Relaxed crystal structures

MnBO3 (C2/c), relaxed in PBE:
{"group": "C2/c", "cell": {"a": 8.326, "b": 4.55, "c": 5.93, "beta": 123.67}, "sites": [["Mn", "4d", 0.25, 0.25, 0.5], ["B", "4e", 0, 0.2334, 0.75], ["O", "4e", 0, 0.5407, 0.75], ["O", "8f", 0.1513, 0.0844, 0.769]]}

MnBO3 (R-3), relaxed in PBE:
{"group": "R-3", "cell": {"a": 4.634, "c": 14.725}, "sites": [["Mn", "3a", 0, 0, 0], ["Mn", "3b", 0, 0, 0.5], ["B", "6c", 0, 0, 0.2412], ["O", "18f", 0.0235, 0.3097, 0.2438]]}

Mn3O4 (I41/a), relaxed in PBE:
{"group": "I4_1/a", "origin": 2, "cell": {"a": 6.15, "c": 8.221}, "sites": [["Mn", "4a", 0, 0.25, 0.125], ["Mn", "8d", 0, 0, 0.5], ["O", "16f", 0.0379, 0.5163, 0.2669]]}
